Relaxed structures from a DFT study of O at the Σ9 (221)[1-10] symmetric tilt grain boundary in fcc Ir

They can include metastable forms and reference structures, such as a clean host or a free molecule. Learned potentials proposed many of the starting structures, and made any amorphous part.

A periodic cell (Ir152O), relaxed in r2SCAN with the first 24 atoms held:
153
Lattice="5.4376 8.1564 0 -5.4376 8.1564 0 0 0 24.9579" pbc="T T T"
Ir -3.399 6.175 0.545
Ir -0.68 6.175 0.545
Ir 2.039 6.175 0.545
Ir -0.68 14.331 0.545
Ir -4.758 8.354 1.165
Ir -2.039 8.355 1.165
Ir 0.68 8.355 1.165
Ir 3.399 8.355 1.165
Ir -0.68 2.534 1.722
Ir -3.399 10.689 1.722
Ir -0.68 10.69 1.722
Ir 2.039 10.69 1.722
Ir -2.039 6.612 23.236
Ir 0.68 6.612 23.236
Ir 3.399 6.612 23.236
Ir 0.68 14.768 23.236
Ir -0.68 4.277 23.792
Ir 2.039 4.277 23.792
Ir -0.68 12.433 23.792
Ir 2.039 12.433 23.792
Ir 0.68 2.096 24.413
Ir -2.039 10.253 24.413
Ir 0.68 10.253 24.413
Ir 3.399 10.253 24.413
Ir -2.039 4.758 2.395
Ir 0.68 4.758 2.4
Ir -2.04 12.914 2.395
Ir 0.679 12.91 2.384
Ir -3.398 7.024 3.049
Ir -0.68 7.025 3.05
Ir 2.039 7.026 3.05
Ir -0.68 15.181 3.049
Ir 0.679 1.143 3.674
Ir -2.039 9.299 3.672
Ir 0.679 9.299 3.67
Ir 3.398 9.299 3.672
Ir -0.679 3.398 4.298
Ir 2.037 3.399 4.297
Ir -0.682 11.554 4.295
Ir 2.04 11.554 4.295
Ir 0.679 13.826 4.928
Ir -2.038 5.67 4.963
Ir 0.68 5.668 4.969
Ir 3.397 5.67 4.963
Ir -3.399 7.947 5.591
Ir 4.758 7.947 5.592
Ir -0.677 7.953 5.595
Ir 2.037 7.953 5.595
Ir 0.68 2.042 6.233
Ir -2.038 10.199 6.23
Ir 0.68 10.197 6.228
Ir 3.397 10.199 6.231
Ir -0.666 12.458 6.839
Ir 2.026 12.458 6.839
Ir -0.686 4.293 6.859
Ir 2.045 4.293 6.86
Ir -2.031 6.573 7.494
Ir 0.68 6.569 7.497
Ir 3.392 6.574 7.494
Ir 0.68 14.72 7.473
Ir -3.401 8.831 8.152
Ir -0.676 8.838 8.165
Ir 2.036 8.838 8.166
Ir 4.761 8.833 8.153
Ir 0.68 2.943 8.781
Ir -2.025 11.112 8.757
Ir 0.68 11.095 8.776
Ir 3.385 11.112 8.755
Ir -3.385 5.201 9.401
Ir -0.672 5.21 9.417
Ir 2.031 5.212 9.418
Ir -0.695 13.357 9.4
Ir -4.757 7.321 10.005
Ir -2.022 7.47 10.069
Ir 0.68 7.481 10.082
Ir 3.383 7.471 10.069
Ir -0.831 1.672 10.671
Ir -3.247 9.829 10.669
Ir -0.661 9.712 10.751
Ir 2.021 9.713 10.752
Ir -2.048 3.873 11.301
Ir 0.68 3.887 11.332
Ir -2.032 12.03 11.302
Ir 0.678 12.031 11.309
O -4.757 8.743 11.406
Ir -3.39 6.04 11.948
Ir -0.687 6.063 11.937
Ir 2.046 6.064 11.938
Ir -0.689 14.198 11.948
Ir -2.036 10.119 13.041
Ir 0.681 10.122 13.032
Ir 3.396 10.12 13.042
Ir 0.68 2.04 13.115
Ir -3.388 7.925 13.727
Ir -0.681 7.948 13.663
Ir 2.039 7.948 13.664
Ir 4.746 7.925 13.728
Ir -2.042 5.617 14.214
Ir 0.678 5.617 14.209
Ir 3.397 5.615 14.213
Ir 0.677 13.774 14.212
Ir -0.682 3.388 14.893
Ir 2.038 3.388 14.893
Ir -0.678 11.548 14.901
Ir 2.035 11.547 14.901
Ir 0.679 9.284 15.548
Ir 0.679 1.117 15.587
Ir -2.038 9.283 15.564
Ir 3.394 9.283 15.564
Ir -3.397 7.003 16.198
Ir -0.678 7.008 16.172
Ir 2.037 7.007 16.172
Ir -0.683 15.16 16.199
Ir -2.039 4.75 16.796
Ir 0.679 4.755 16.799
Ir -2.04 12.906 16.796
Ir 0.68 12.904 16.798
Ir -0.682 2.489 17.474
Ir -3.397 10.645 17.474
Ir -0.679 10.643 17.471
Ir 2.037 10.643 17.472
Ir -4.759 8.355 18.107
Ir -2.037 8.356 18.101
Ir 0.679 8.358 18.095
Ir 3.395 8.356 18.102
Ir -3.401 6.112 18.738
Ir -0.68 6.111 18.729
Ir 2.039 6.111 18.728
Ir -0.678 14.268 18.739
Ir -2.04 3.87 19.367
Ir 0.68 3.869 19.366
Ir -2.038 12.026 19.367
Ir 0.68 12.027 19.371
Ir -0.681 1.583 19.994
Ir -3.398 9.739 19.994
Ir -0.679 9.74 19.993
Ir 2.038 9.74 19.994
Ir -4.758 7.472 20.666
Ir -2.038 7.473 20.663
Ir 0.679 7.472 20.662
Ir 3.396 7.472 20.663
Ir -3.398 5.217 21.291
Ir -0.68 5.218 21.286
Ir 2.038 5.217 21.286
Ir -0.681 13.373 21.291
Ir 0.68 2.943 21.907
Ir -2.038 11.099 21.907
Ir 0.68 11.1 21.908
Ir 3.399 11.099 21.907
Ir -3.398 8.835 22.56
Ir -0.678 8.835 22.561
Ir 2.039 8.835 22.562
Ir 4.759 8.835 22.561

A periodic cell (Ir151O), relaxed in r2SCAN with the first 24 atoms held:
152
Lattice="5.4376 8.1564 0 -5.4376 8.1564 0 0 0 24.9579" pbc="T T T"
Ir -3.399 6.175 0.545
Ir -0.68 6.175 0.545
Ir 2.039 6.175 0.545
Ir -0.68 14.331 0.545
Ir -4.758 8.354 1.165
Ir -2.039 8.355 1.165
Ir 0.68 8.355 1.165
Ir 3.399 8.355 1.165
Ir -0.68 2.534 1.722
Ir -3.399 10.689 1.722
Ir -0.68 10.69 1.722
Ir 2.039 10.69 1.722
Ir -2.039 6.612 23.236
Ir 0.68 6.612 23.236
Ir 3.399 6.612 23.236
Ir 0.68 14.768 23.236
Ir -0.68 4.277 23.792
Ir 2.039 4.277 23.792
Ir -0.68 12.433 23.792
Ir 2.039 12.433 23.792
Ir 0.68 2.096 24.413
Ir -2.039 10.253 24.413
Ir 0.68 10.253 24.413
Ir 3.399 10.253 24.413
Ir -2.037 4.752 2.402
Ir 0.681 4.753 2.404
Ir -2.04 12.911 2.402
Ir 0.681 12.91 2.395
Ir -3.394 7.019 3.052
Ir -0.679 7.014 3.055
Ir 2.04 7.016 3.054
Ir -0.679 15.175 3.054
Ir 0.686 1.14 3.674
Ir -2.033 9.295 3.673
Ir 0.684 9.281 3.685
Ir 3.401 9.295 3.675
Ir -0.676 3.392 4.307
Ir 2.041 3.392 4.31
Ir -0.679 11.543 4.301
Ir 2.041 11.543 4.303
Ir 0.682 13.803 4.949
Ir -2.037 5.653 4.98
Ir 0.684 5.656 4.978
Ir 3.402 5.662 4.978
Ir -3.396 7.938 5.601
Ir -0.686 7.942 5.605
Ir 2.036 7.943 5.595
Ir 4.76 7.954 5.593
Ir 0.685 2.034 6.246
Ir -2.042 10.183 6.242
Ir 0.675 10.184 6.242
Ir 3.4 10.186 6.238
Ir -0.673 4.276 6.88
Ir 2.063 4.284 6.898
Ir -0.687 12.422 6.882
Ir 2.027 12.419 6.876
Ir 0.636 14.721 7.392
Ir -2.042 6.56 7.507
Ir 0.683 6.556 7.511
Ir 3.38 6.577 7.506
Ir -3.395 8.827 8.172
Ir -0.678 8.825 8.175
Ir 2.046 8.823 8.175
Ir 4.755 8.818 8.175
Ir 0.702 2.93 8.811
Ir -2.009 11.116 8.815
Ir 0.675 11.066 8.805
Ir 3.41 11.075 8.806
O 0.307 14.02 9.228
Ir -0.659 5.205 9.425
Ir 2.104 5.208 9.426
Ir -3.309 5.102 9.452
Ir -2.038 7.472 10.077
Ir 0.689 7.468 10.072
Ir 3.398 7.469 10.1
Ir -4.788 7.576 10.21
Ir -0.683 9.719 10.735
Ir -0.671 1.552 10.775
Ir -3.396 9.708 10.765
Ir 2.054 9.687 10.767
Ir -2.001 3.87 11.322
Ir 0.703 3.893 11.32
Ir 0.647 12.049 11.308
Ir -1.938 12.089 11.262
Ir -3.404 6.044 11.948
Ir 2.063 6.047 11.93
Ir -0.676 6.063 11.936
Ir -0.683 14.218 11.919
Ir 0.688 2.003 13.033
Ir -2.039 10.169 13.003
Ir 0.686 10.156 13.013
Ir 3.401 10.154 13.035
Ir -3.402 7.969 13.643
Ir -0.681 7.992 13.623
Ir 2.042 7.963 13.64
Ir 4.761 7.963 13.657
Ir -2.035 5.638 14.205
Ir 0.68 5.639 14.198
Ir 3.403 5.64 14.215
Ir 0.679 13.798 14.221
Ir -0.678 3.412 14.882
Ir 2.04 3.412 14.884
Ir -0.677 11.565 14.877
Ir 2.043 11.567 14.885
Ir 0.68 1.145 15.537
Ir -2.042 9.304 15.526
Ir 0.683 9.301 15.53
Ir 3.399 9.298 15.536
Ir -3.393 7.027 16.157
Ir -0.677 7.029 16.151
Ir 2.039 7.026 16.156
Ir -0.678 15.183 16.161
Ir -2.038 4.77 16.784
Ir 0.683 4.771 16.782
Ir -2.036 12.926 16.784
Ir 0.682 12.925 16.786
Ir -0.678 2.5 17.454
Ir -3.397 10.657 17.455
Ir -0.678 10.657 17.451
Ir 2.041 10.656 17.455
Ir -4.756 8.371 18.083
Ir -2.037 8.372 18.078
Ir 0.68 8.372 18.079
Ir 3.399 8.37 18.085
Ir -3.397 6.124 18.718
Ir -0.678 6.125 18.715
Ir 2.04 6.125 18.719
Ir -0.678 14.281 18.721
Ir -2.037 3.878 19.355
Ir 0.681 3.878 19.354
Ir -2.038 12.034 19.356
Ir 0.681 12.034 19.357
Ir -0.679 1.592 19.982
Ir -3.397 9.748 19.982
Ir -0.679 9.75 19.981
Ir 2.04 9.748 19.982
Ir -4.757 7.48 20.654
Ir -2.039 7.48 20.652
Ir 0.681 7.48 20.653
Ir 3.4 7.479 20.654
Ir -3.398 5.223 21.279
Ir -0.68 5.224 21.277
Ir 2.039 5.223 21.279
Ir -0.679 13.379 21.28
Ir 0.681 2.947 21.901
Ir -2.038 11.103 21.902
Ir 0.681 11.104 21.902
Ir 3.4 11.104 21.902
Ir -3.397 8.837 22.555
Ir -0.679 8.838 22.554
Ir 2.04 8.838 22.555
Ir 4.759 8.838 22.555

A slab (Ir152O), relaxed in r2SCAN with the first 24 atoms held:
153
Lattice="5.4376 8.1564 0 -5.4376 8.1564 0 0 0 36.75" pbc="T T F"
Ir -2.041 6.624 16.655
Ir 0.678 6.623 16.655
Ir 3.397 6.624 16.655
Ir 0.678 14.78 16.655
Ir -0.682 4.281 17.218
Ir 2.037 4.28 17.218
Ir -0.681 12.437 17.218
Ir 2.037 12.437 17.218
Ir 0.678 2.099 17.826
Ir -2.041 10.255 17.826
Ir 0.678 10.255 17.826
Ir 3.397 10.255 17.826
Ir -3.401 6.177 18.92
Ir -0.682 6.177 18.92
Ir 2.037 6.177 18.92
Ir -0.681 14.333 18.92
Ir -4.76 8.358 19.527
Ir -2.041 8.359 19.527
Ir 0.678 8.359 19.527
Ir 3.397 8.359 19.527
Ir -0.682 2.546 20.09
Ir -3.401 10.701 20.09
Ir -0.681 10.702 20.09
Ir 2.037 10.702 20.09
O -3.398 10.456 5.194
Ir 0.627 1.966 6.425
Ir -1.986 10.122 6.426
Ir 0.68 10.098 6.51
Ir 3.4 10.097 6.508
Ir -3.398 7.883 7.104
Ir -0.679 7.929 7.076
Ir 2.038 7.922 7.086
Ir 4.759 7.929 7.076
Ir -2.037 5.712 7.699
Ir 0.679 5.709 7.707
Ir 3.393 5.71 7.707
Ir 0.672 13.868 7.698
Ir -0.674 3.438 8.201
Ir -0.688 11.594 8.2
Ir 2.038 11.591 8.209
Ir 2.039 3.447 8.283
Ir 0.685 1.151 8.939
Ir -2.043 9.307 8.941
Ir 0.679 9.299 8.973
Ir 3.4 9.3 8.972
Ir -3.398 7.013 9.613
Ir -0.683 7.013 9.602
Ir 2.039 7.007 9.605
Ir -0.677 15.17 9.602
Ir -2.037 4.735 10.191
Ir 0.676 4.741 10.202
Ir -2.032 12.897 10.202
Ir 0.681 12.893 10.191
Ir -0.681 2.489 10.86
Ir -3.398 10.637 10.869
Ir -0.678 10.645 10.86
Ir 2.039 10.645 10.861
Ir -4.761 8.374 11.486
Ir -2.041 8.374 11.486
Ir 0.676 8.374 11.479
Ir 3.398 8.374 11.478
Ir -3.399 6.118 12.135
Ir -0.679 6.121 12.143
Ir 2.038 6.122 12.146
Ir -0.683 14.277 12.142
Ir -2.04 3.882 12.764
Ir 0.68 3.881 12.766
Ir -2.039 12.038 12.766
Ir 0.68 12.039 12.764
Ir -0.681 1.597 13.401
Ir -3.399 9.755 13.405
Ir -0.681 9.754 13.401
Ir 2.038 9.752 13.402
Ir -4.758 7.479 14.069
Ir -2.042 7.479 14.069
Ir 0.679 7.477 14.069
Ir 3.397 7.477 14.07
Ir -3.4 5.224 14.693
Ir -0.682 5.226 14.696
Ir 2.038 5.225 14.698
Ir -0.681 13.382 14.696
Ir 0.678 2.955 15.319
Ir -2.04 11.113 15.319
Ir 0.679 11.112 15.319
Ir 3.397 11.112 15.319
Ir -3.4 8.847 15.966
Ir -0.681 8.846 15.959
Ir 2.038 8.846 15.96
Ir 4.756 8.846 15.959
Ir -2.041 4.768 20.785
Ir 0.678 4.768 20.785
Ir -2.041 12.925 20.785
Ir 0.678 12.925 20.785
Ir -3.399 7.034 21.427
Ir -0.681 7.034 21.427
Ir 2.038 7.034 21.427
Ir -0.681 15.19 21.427
Ir 0.677 1.146 22.05
Ir -2.041 9.303 22.05
Ir 0.678 9.303 22.05
Ir 3.396 9.303 22.05
Ir -0.682 3.399 22.675
Ir 2.037 3.399 22.675
Ir -0.681 11.556 22.676
Ir 2.037 11.556 22.676
Ir -2.04 5.674 23.345
Ir 0.679 5.675 23.345
Ir 3.398 5.674 23.345
Ir 0.679 13.831 23.345
Ir -3.398 7.961 23.982
Ir -0.68 7.961 23.982
Ir 2.039 7.961 23.983
Ir 4.758 7.961 23.982
Ir 0.679 2.046 24.601
Ir -2.04 10.202 24.601
Ir 0.679 10.202 24.601
Ir 3.398 10.202 24.601
Ir -0.682 4.298 25.269
Ir 2.037 4.298 25.269
Ir -0.682 12.455 25.269
Ir 2.037 12.455 25.269
Ir -2.04 6.568 25.885
Ir 0.679 6.568 25.885
Ir 3.398 6.568 25.885
Ir 0.679 14.725 25.885
Ir -3.397 8.82 26.548
Ir -0.678 8.82 26.548
Ir 2.041 8.82 26.548
Ir 4.76 8.82 26.548
Ir 0.68 2.929 27.142
Ir -2.039 11.085 27.143
Ir 0.68 11.085 27.143
Ir 3.399 11.085 27.143
Ir -3.398 5.223 27.783
Ir -0.679 5.223 27.783
Ir 2.04 5.223 27.783
Ir -0.679 13.379 27.783
Ir -4.759 7.516 28.537
Ir -2.04 7.516 28.537
Ir 0.678 7.516 28.537
Ir 3.397 7.516 28.537
Ir -0.683 1.63 29.046
Ir -3.401 9.786 29.046
Ir -0.683 9.786 29.046
Ir 2.036 9.786 29.047
Ir -2.041 3.847 29.662
Ir 0.678 3.846 29.661
Ir -2.041 12.003 29.661
Ir 0.678 12.003 29.662
Ir -3.399 6.022 30.244
Ir -0.68 6.022 30.244
Ir 2.039 6.022 30.244
Ir -0.68 14.178 30.244

A slab (Ir152O), relaxed in r2SCAN with the first 24 atoms held:
153
Lattice="5.4376 8.1564 0 -5.4376 8.1564 0 0 0 36.75" pbc="T T F"
Ir -2.041 6.624 16.655
Ir 0.678 6.623 16.655
Ir 3.397 6.624 16.655
Ir 0.678 14.78 16.655
Ir -0.682 4.281 17.218
Ir 2.037 4.28 17.218
Ir -0.681 12.437 17.218
Ir 2.037 12.437 17.218
Ir 0.678 2.099 17.826
Ir -2.041 10.255 17.826
Ir 0.678 10.255 17.826
Ir 3.397 10.255 17.826
Ir -3.401 6.177 18.92
Ir -0.682 6.177 18.92
Ir 2.037 6.177 18.92
Ir -0.681 14.333 18.92
Ir -4.76 8.358 19.527
Ir -2.041 8.359 19.527
Ir 0.678 8.359 19.527
Ir 3.397 8.359 19.527
Ir -0.682 2.546 20.09
Ir -3.401 10.701 20.09
Ir -0.681 10.702 20.09
Ir 2.037 10.702 20.09
O -3.397 9.111 5.345
Ir 0.652 1.934 6.472
Ir -2.007 10.087 6.47
Ir 0.683 10.098 6.509
Ir 3.397 10.097 6.51
Ir -3.4 7.892 7.009
Ir -0.622 7.898 7.093
Ir 2.038 7.918 7.084
Ir 4.698 7.898 7.093
Ir -2.038 5.716 7.698
Ir 0.676 5.693 7.704
Ir 3.397 5.693 7.704
Ir 0.674 13.873 7.699
Ir -0.673 3.436 8.183
Ir -0.689 11.593 8.185
Ir 2.037 11.598 8.227
Ir 2.038 3.427 8.254
Ir 0.674 1.149 8.968
Ir -2.033 9.306 8.969
Ir 0.682 9.305 8.967
Ir 3.397 9.306 8.969
Ir -3.398 7.029 9.556
Ir -0.677 7.006 9.605
Ir 2.039 7.002 9.609
Ir -0.682 15.162 9.605
Ir 0.678 4.735 10.195
Ir -2.047 4.756 10.207
Ir -2.034 12.891 10.194
Ir 0.691 12.912 10.208
Ir -0.684 2.49 10.855
Ir -3.398 10.642 10.866
Ir -0.676 10.647 10.855
Ir 2.039 10.652 10.861
Ir -4.76 8.37 11.473
Ir -2.041 8.37 11.473
Ir 0.679 8.374 11.478
Ir 3.395 8.374 11.478
Ir -0.682 6.122 12.145
Ir 2.039 6.119 12.146
Ir -0.679 14.279 12.145
Ir -3.399 6.122 12.155
Ir -2.036 3.88 12.763
Ir 0.681 3.879 12.763
Ir -2.04 12.036 12.763
Ir 0.676 12.037 12.763
Ir -0.681 1.594 13.4
Ir -3.4 9.749 13.4
Ir -0.68 9.75 13.4
Ir 2.038 9.752 13.401
Ir -4.758 7.479 14.069
Ir -2.042 7.479 14.069
Ir 0.678 7.477 14.07
Ir 3.397 7.477 14.071
Ir -3.401 5.226 14.7
Ir -0.681 5.224 14.697
Ir 2.037 5.224 14.696
Ir -0.683 13.38 14.697
Ir 0.679 2.955 15.318
Ir -2.041 11.111 15.318
Ir 0.678 11.11 15.317
Ir 3.398 11.111 15.317
Ir -3.4 8.847 15.962
Ir -0.681 8.846 15.961
Ir 2.037 8.846 15.962
Ir 4.756 8.847 15.961
Ir -2.041 4.768 20.785
Ir 0.678 4.768 20.785
Ir -2.041 12.925 20.785
Ir 0.678 12.925 20.785
Ir -3.399 7.034 21.427
Ir -0.681 7.033 21.427
Ir 2.038 7.034 21.427
Ir -0.681 15.19 21.427
Ir 0.678 1.146 22.05
Ir -2.041 9.302 22.05
Ir 0.678 9.302 22.05
Ir 3.397 9.302 22.05
Ir -0.681 3.399 22.675
Ir 2.038 3.398 22.676
Ir -0.681 11.555 22.675
Ir 2.037 11.555 22.675
Ir -2.04 5.674 23.345
Ir 0.679 5.674 23.345
Ir 3.398 5.674 23.345
Ir 0.679 13.83 23.345
Ir -3.398 7.961 23.982
Ir -0.679 7.961 23.982
Ir 2.039 7.961 23.982
Ir 4.758 7.961 23.982
Ir 0.679 2.045 24.601
Ir -2.04 10.201 24.601
Ir 0.679 10.201 24.6
Ir 3.398 10.201 24.6
Ir -0.682 4.297 25.269
Ir 2.037 4.298 25.269
Ir -0.682 12.454 25.269
Ir 2.037 12.454 25.269
Ir -2.039 6.568 25.885
Ir 0.679 6.568 25.885
Ir 3.398 6.568 25.885
Ir 0.679 14.724 25.885
Ir -3.397 8.819 26.548
Ir -0.678 8.819 26.548
Ir 2.041 8.819 26.548
Ir 4.76 8.819 26.548
Ir 0.68 2.928 27.143
Ir -2.039 11.084 27.142
Ir 0.68 11.084 27.142
Ir 3.399 11.084 27.142
Ir -3.398 5.222 27.783
Ir -0.679 5.222 27.783
Ir 2.04 5.222 27.783
Ir -0.679 13.378 27.783
Ir -4.759 7.515 28.537
Ir -2.04 7.515 28.537
Ir 0.679 7.515 28.537
Ir 3.398 7.515 28.537
Ir -0.682 1.629 29.046
Ir -3.401 9.785 29.046
Ir -0.682 9.785 29.046
Ir 2.037 9.785 29.046
Ir -2.04 3.846 29.661
Ir 0.678 3.845 29.661
Ir -2.04 12.002 29.661
Ir 0.679 12.002 29.661
Ir -3.398 6.021 30.244
Ir -0.68 6.021 30.244
Ir 2.039 6.021 30.244
Ir -0.68 14.177 30.244

A slab (Ir151O), relaxed in r2SCAN with the first 24 atoms held:
152
Lattice="5.4376 8.1564 0 -5.4376 8.1564 0 0 0 36.75" pbc="T T F"
Ir -2.041 6.624 16.655
Ir 0.678 6.623 16.655
Ir 3.397 6.624 16.655
Ir 0.678 14.78 16.655
Ir -0.682 4.281 17.218
Ir 2.037 4.28 17.218
Ir -0.681 12.437 17.218
Ir 2.037 12.437 17.218
Ir 0.678 2.099 17.826
Ir -2.041 10.255 17.826
Ir 0.678 10.255 17.826
Ir 3.397 10.255 17.826
Ir -3.401 6.177 18.92
Ir -0.682 6.177 18.92
Ir 2.037 6.177 18.92
Ir -0.681 14.333 18.92
Ir -4.76 8.358 19.527
Ir -2.041 8.359 19.527
Ir 0.678 8.359 19.527
Ir 3.397 8.359 19.527
Ir -0.682 2.546 20.09
Ir -3.401 10.701 20.09
Ir -0.681 10.702 20.09
Ir 2.037 10.702 20.09
Ir 0.677 1.944 6.502
Ir -2.041 10.1 6.502
Ir 0.677 10.1 6.502
Ir 3.396 10.1 6.502
Ir -3.402 7.925 7.084
Ir -0.683 7.925 7.084
Ir 2.035 7.925 7.084
Ir 4.754 7.925 7.084
Ir -2.044 5.708 7.699
Ir 0.675 5.708 7.699
Ir 3.394 5.708 7.699
Ir 0.675 13.865 7.699
Ir -0.683 3.438 8.209
Ir 2.036 3.438 8.209
Ir -0.683 11.595 8.209
Ir 2.036 11.595 8.209
Ir 0.678 1.145 8.963
Ir -2.04 9.302 8.963
Ir 0.678 9.301 8.963
Ir 3.397 9.301 8.963
Ir -3.4 7.007 9.603
Ir -0.682 7.007 9.603
Ir 2.037 7.007 9.603
Ir -0.681 15.163 9.603
Ir -2.039 4.742 10.197
Ir 0.68 4.742 10.198
Ir -2.039 12.899 10.197
Ir 0.68 12.899 10.198
Ir -0.682 2.49 10.86
Ir -3.401 10.647 10.861
Ir -0.682 10.647 10.861
Ir 2.037 10.647 10.86
Ir -4.762 8.377 11.476
Ir -2.043 8.377 11.476
Ir 0.676 8.377 11.476
Ir 3.394 8.377 11.476
Ir -3.401 6.124 12.145
Ir -0.682 6.124 12.145
Ir 2.037 6.124 12.145
Ir -0.682 14.28 12.145
Ir -2.04 3.883 12.763
Ir 0.678 3.883 12.763
Ir -2.04 12.04 12.763
Ir 0.678 12.04 12.763
Ir -0.682 1.596 13.401
Ir -3.401 9.753 13.401
Ir -0.682 9.753 13.401
Ir 2.037 9.753 13.401
Ir -4.761 7.478 14.07
Ir -2.042 7.478 14.07
Ir 0.677 7.478 14.07
Ir 3.396 7.478 14.069
Ir -3.401 5.224 14.696
Ir -0.683 5.224 14.696
Ir 2.036 5.225 14.696
Ir -0.683 13.381 14.696
Ir 0.678 2.955 15.318
Ir -2.041 11.112 15.319
Ir 0.678 11.112 15.318
Ir 3.397 11.112 15.318
Ir -3.401 8.846 15.96
Ir -0.682 8.846 15.96
Ir 2.037 8.847 15.96
Ir 4.756 8.847 15.96
Ir -2.041 4.768 20.785
Ir 0.678 4.769 20.784
Ir -2.041 12.923 20.775
Ir 0.678 12.925 20.785
Ir -3.4 7.033 21.429
Ir -0.681 7.034 21.429
Ir 2.039 7.034 21.424
Ir -0.682 15.19 21.423
Ir 0.678 1.147 22.046
Ir 0.678 9.304 22.046
Ir 3.397 9.303 22.044
Ir -2.041 9.299 22.068
Ir -0.681 3.397 22.672
Ir 2.038 3.401 22.673
Ir -0.682 11.558 22.674
Ir 2.038 11.555 22.673
Ir -2.041 5.674 23.339
Ir 0.678 5.673 23.34
Ir 3.397 5.67 23.338
Ir 0.678 13.83 23.34
Ir -3.404 7.955 23.995
Ir -0.675 7.955 23.995
Ir 2.04 7.957 23.973
Ir 4.756 7.957 23.975
Ir 0.681 2.043 24.6
Ir -2.04 10.204 24.605
Ir 0.674 10.2 24.6
Ir 3.397 10.199 24.594
Ir -0.678 4.294 25.263
Ir 2.039 4.295 25.263
Ir 2.033 12.45 25.262
Ir -0.684 12.452 25.264
Ir -2.039 6.564 25.891
Ir 0.674 6.567 25.872
Ir 3.398 6.556 25.863
Ir 0.686 14.723 25.873
Ir 2.037 8.815 26.533
Ir 4.762 8.813 26.534
Ir -3.396 8.821 26.551
Ir -0.682 8.822 26.552
Ir 0.703 2.933 27.145
Ir 0.654 11.09 27.144
Ir 3.398 11.083 27.128
Ir -2.039 11.119 27.217
Ir -3.402 5.234 27.759
Ir -0.675 5.234 27.758
Ir 2.063 5.217 27.81
Ir -0.703 13.374 27.81
Ir 3.397 7.478 28.444
Ir -2.041 7.541 28.531
Ir -4.77 7.528 28.563
Ir 0.688 7.529 28.56
Ir -0.684 1.616 29.028
Ir -3.431 9.793 29.027
Ir -0.652 9.792 29.028
Ir 2.04 9.771 29.027
Ir 0.618 3.84 29.627
Ir 0.742 11.996 29.628
Ir -2.04 3.832 29.653
Ir -3.395 6.019 30.225
Ir -0.682 6.018 30.224
Ir 1.957 5.961 30.27
Ir -0.599 14.116 30.27
O 3.399 5.995 31.485
